Relaxed surfaces of PZn8Ge16Be8N31 (P1)

Miller indices refer to the conventional cell with roughly a = 8.8 Å, b = 8.8 Å, c = 8.8 Å, alpha = 90.0°, beta = 90.0°, gamma = 90.0°. A slab's termination, or an adsorbate's site, needn't be the most stable one. Unless it was free, the lattice is the bulk crystal's, which may come from another functional.

A (1-11) slab (24 Be, 48 Ge, 93 N, 3 P and 24 Zn atoms), relaxed in r2SCAN with the first 95 atoms held:
192
Lattice="12.3367 0 0 6.143 10.7264 0 0 0 29.1036" pbc="T T F"
N 7.612 2.747 11.217
N 12.244 5.409 11.213
N 16.834 8.103 11.239
N 6.336 0.044 11.271
N 13.801 2.606 11.3
N 10.89 2.701 11.267
N 6.11 5.239 11.289
N 3.184 5.387 11.291
N 10.751 7.871 11.293
N 7.756 7.995 11.282
N 15.329 10.606 11.314
N 12.253 0.022 11.444
N 4.632 2.807 11.44
N 9.221 5.399 11.408
N 13.834 8.078 11.426
Ge 6.152 1.802 11.942
Zn 9.225 1.78 11.904
Be 12.302 1.787 11.947
Be 4.623 4.489 11.943
Ge 7.676 4.479 11.903
Ge 10.785 4.469 11.89
Zn 6.095 7.117 11.944
Be 9.214 7.127 11.937
Ge 12.318 7.119 11.937
Ge 15.381 7.144 11.943
Be 13.851 9.839 11.938
Ge 3.075 1.958 12.019
Zn 13.851 4.493 11.95
Ge 7.53 9.725 12.027
Ge 16.878 9.824 11.957
Zn 10.98 9.712 12.053
N 10.75 4.348 13.747
N 7.773 4.493 13.749
N 6.101 1.657 13.823
N 12.22 1.833 13.763
N 4.51 4.522 13.777
N 15.34 7.018 13.821
N 9.126 7.194 13.761
N 12.41 7.151 13.806
N 17.023 9.834 13.817
N 13.735 9.869 13.755
N 9.202 1.765 13.894
N 3.167 1.861 13.867
N 7.585 9.667 13.896
N 13.824 4.512 13.957
N 6.108 7.173 13.953
N 10.746 9.851 14.012
Be 9.223 3.556 14.161
Zn 1.512 0.88 14.467
Be 4.591 0.896 14.487
Ge 7.664 0.867 14.47
Ge 10.76 0.869 14.469
Ge 3.038 3.602 14.51
Zn 6.138 3.561 14.485
Ge 12.295 3.564 14.462
Ge 4.577 6.245 14.464
Ge 7.663 6.242 14.469
Zn 10.743 6.233 14.475
Be 13.825 6.246 14.464
Be 6.108 8.91 14.498
Ge 9.196 8.917 14.484
Ge 12.29 8.907 14.485
Zn 15.359 8.922 14.46
P 9.25 3.542 16.209
N 7.742 0.828 16.339
N 4.483 0.936 16.296
N 12.464 3.604 16.328
N 4.682 6.261 16.324
N 13.74 6.307 16.274
N 12.238 8.8 16.346
N 9.313 8.947 16.348
N 6.036 8.969 16.271
N 10.737 0.704 16.35
N 2.978 3.439 16.372
N 7.593 6.167 16.357
N 1.484 0.911 16.483
N 6.045 3.582 16.501
N 10.761 6.367 16.497
N 15.35 8.959 16.466
Ge 16.914 8.029 16.947
Ge 4.527 2.657 17.014
Be 13.837 2.672 16.995
Be 6.094 5.347 17.004
Zn 15.354 5.34 16.962
Ge 12.281 5.362 16.999
Be 10.752 8.049 17
Ge 13.805 8.039 16.96
Zn 7.644 8.053 17.008
Ge 9.173 10.705 17.001
Zn 12.223 10.677 17.002
Be 15.342 10.687 16.994
Ge 18.447 10.679 16.995
Zn 10.965 2.546 17.111
Ge 7.515 2.559 17.084
Ge 9.204 5.518 17.076
Ge 12.464 5.47 7.439
Zn 5.832 7.171 7.645
Be 9.28 10.319 8.481
N 11.068 6.136 8.728
N 7.509 6.24 8.706
N 9.231 8.739 8.745
N 2.991 3.537 8.816
N 13.73 6.025 8.849
N 4.61 6.18 8.849
N 6.089 8.708 8.828
N 12.236 8.931 8.797
N 7.638 0.872 8.88
N 10.727 0.904 8.851
N 12.316 3.611 8.882
N 6.296 3.431 8.956
N 9.16 3.389 8.951
Zn 9.264 5.302 8.98
N 15.556 8.923 9.001
N 1.876 0.685 9.231
Be 7.717 2.56 9.212
Zn 13.891 7.983 9.226
N 4.336 0.505 9.289
Zn 4.612 2.63 9.319
Ge 15.368 5.297 9.332
Ge 10.828 7.912 9.293
Zn 6.119 10.61 9.269
Ge 15.349 10.724 9.341
Ge 10.76 2.647 9.362
Ge 13.863 2.678 9.397
Ge 6.136 5.193 9.421
Ge 7.685 7.972 9.388
Ge 12.321 10.618 9.406
Be 16.934 8.125 9.504
Be 12.336 5.302 9.621
P 3.037 0.331 10.438
N 6.056 5.367 18.748
N 9.148 0.037 18.799
N 13.759 2.719 18.769
N 10.648 8.11 18.827
N 4.646 2.69 18.894
N 12.249 5.237 18.882
N 9.293 5.436 18.933
N 16.849 7.891 18.87
N 13.947 8.034 18.852
N 9.126 10.591 18.886
N 6.185 10.717 18.867
N 6.11 0.02 19.016
N 7.576 2.502 18.956
N 15.344 5.423 18.969
N 10.756 2.713 19.062
Be 15.365 7.09 19.086
N 7.561 8.066 19.052
Ge 4.574 4.471 19.417
Ge 9.206 1.784 19.525
Ge 12.335 1.765 19.524
Be 10.749 4.462 19.504
Ge 6.063 7.059 19.494
Ge 9.16 7.198 19.489
Ge 13.829 9.825 19.476
Ge 10.705 9.853 19.544
Zn 2.992 1.732 19.632
Be 6.078 1.809 19.611
Zn 7.666 4.385 19.597
Ge 13.82 4.452 19.57
Zn 12.311 7.106 19.596
Zn 16.892 9.792 19.596
Be 7.568 9.852 19.572
N 14.013 4.324 21.346
N 4.458 4.518 21.296
N 10.692 4.527 21.336
N 7.488 9.902 21.305
N 12.207 1.641 21.386
N 9.33 1.746 21.392
N 6.006 1.891 21.356
N 6.084 6.739 21.364
N 9.05 7.011 21.421
N 13.771 9.645 21.367
N 10.82 9.851 21.413
Be 10.735 0.866 21.635
N 3.023 1.807 21.641
N 7.728 4.411 21.601
Be 7.688 6.026 21.636
N 12.149 7.308 21.625
Be 2.984 3.478 21.653
Ge 10.752 6.283 21.718
Be 12.205 8.918 21.669
N 16.805 9.914 21.652
Zn 7.615 0.871 21.761
Zn 12.34 3.58 21.799
Zn 9.108 8.984 21.796
P 4.982 5.793 22.184
Ge 15.338 8.841 22.177
Ge 1.417 0.894 22.331
Ge 4.613 0.909 22.396
Ge 9.312 3.511 22.384
Ge 6.317 3.415 22.504
Ge 6.139 9.177 22.501

A (10-1) slab (16 Be, 32 Ge, 62 N, 2 P and 16 Zn atoms), relaxed in r2SCAN with the first 64 atoms held:
128
Lattice="8.7629 0 0 0.0403 12.3569 0 0 0 24.9347" pbc="T T F"
N 3.379 7.692 10.005
N 7.666 7.667 9.989
Ge 8.682 9.237 10.001
Ge 4.423 6.166 10.144
Ge 8.774 6.166 10.15
Ge 4.414 9.265 10.149
N 7.561 10.745 10.147
N 3.278 10.771 10.141
Zn 4.397 0.032 10.154
N 3.257 1.679 10.178
N 7.624 1.651 10.175
Be 0.013 3.083 10.193
Be 4.386 3.097 10.157
N 3.396 4.604 10.228
N 7.768 4.594 10.246
Zn 8.8 12.339 10.163
N 1.139 3.098 11.583
N 5.517 3.096 11.581
Ge 2.203 1.595 11.713
Ge 6.575 1.561 11.704
Ge 2.206 4.624 11.692
Ge 6.579 4.646 11.7
N 1.002 6.054 11.732
N 5.402 6.111 11.73
Zn 2.354 7.497 11.718
Zn 6.599 7.734 11.706
P 1.254 9.378 11.716
N 5.464 9.398 11.71
Be 6.589 10.827 11.701
Be 2.411 11.068 11.702
N 1.201 0.043 11.784
N 5.61 12.352 11.781
Ge 8.76 0.023 13.247
Zn 4.389 3.123 13.242
Zn 8.75 3.121 13.204
N 3.26 4.783 13.244
N 3.41 10.879 13.15
N 7.691 10.85 13.158
Ge 4.418 0.057 13.263
N 3.21 1.5 13.281
N 7.578 1.49 13.271
N 7.625 4.78 13.253
Be 4.403 6.201 13.265
Be 8.762 6.192 13.262
Ge 4.411 9.298 13.251
N 3.437 7.701 13.381
N 7.719 7.689 13.381
Ge 8.681 9.272 13.408
N 1.143 6.207 14.674
N 5.498 6.201 14.666
N 1.055 0.152 14.8
N 5.46 0.16 14.803
Be 2.197 1.579 14.776
Be 6.557 1.555 14.778
N 1.19 3.093 14.793
Ge 2.198 4.67 14.776
Ge 6.543 4.676 14.769
Ge 6.55 7.739 14.826
Ge 2.206 7.76 14.814
N 5.4 9.227 14.834
Zn 2.219 10.841 14.783
Zn 6.585 10.847 14.82
N 5.568 3.088 14.861
N 1.011 9.22 14.919
N 3.467 4.586 6.9
N 7.873 4.593 6.906
N 3.126 7.606 7.04
N 7.5 7.617 7.033
Zn 4.15 9.244 7.145
Zn 8.522 9.262 7.08
N 3.399 10.983 7.139
N 7.763 10.993 7.149
N 3.342 1.483 7.181
N 7.749 1.485 7.181
Ge 4.205 3.028 7.329
Ge 8.604 3.033 7.339
Ge 4.161 6.231 7.265
Ge 8.545 6.249 7.269
Be 4.205 12.338 7.39
Be 8.595 12.332 7.404
N 5.492 0.007 8.472
Be 2.18 7.749 8.527
Be 6.546 7.728 8.535
Ge 2.244 10.78 8.499
Ge 6.589 10.795 8.494
N 1.164 12.34 8.5
Ge 2.176 1.486 8.632
Ge 6.563 1.49 8.617
Zn 2.196 4.635 8.591
Zn 6.591 4.622 8.588
N 1.098 6.275 8.603
N 5.489 6.25 8.578
N 1.2 9.206 8.562
N 5.584 9.203 8.646
N 1.07 3.007 8.677
N 5.451 3.007 8.652
N 3.327 1.588 16.245
N 7.68 1.559 16.192
Ge 8.754 0.082 16.346
N 3.202 4.619 16.348
N 7.584 4.623 16.312
N 3.317 7.94 16.34
Be 4.376 9.303 16.313
Ge 4.396 0.096 16.352
Ge 8.759 3.13 16.367
Ge 4.409 3.155 16.406
Zn 4.392 6.213 16.442
N 7.667 7.911 16.36
Be 8.741 9.284 16.375
N 3.482 10.81 16.424
Zn 8.776 6.199 16.45
N 7.837 10.795 16.453
Ge 2.033 10.785 17.55
Be 6.362 4.676 17.608
Be 2.098 4.833 17.649
Ge 6.401 10.796 17.594
Ge 6.389 7.713 17.692
Ge 2.047 7.772 17.676
Zn 2.105 1.639 17.818
Zn 6.431 1.747 17.773
N 1.106 9.295 17.846
N 5.474 9.279 17.814
N 1.164 12.294 17.803
N 5.554 12.342 17.836
N 5.444 3.356 17.852
N 1.36 6.226 17.978
N 5.706 6.153 17.979
P 0.828 3.323 18.48
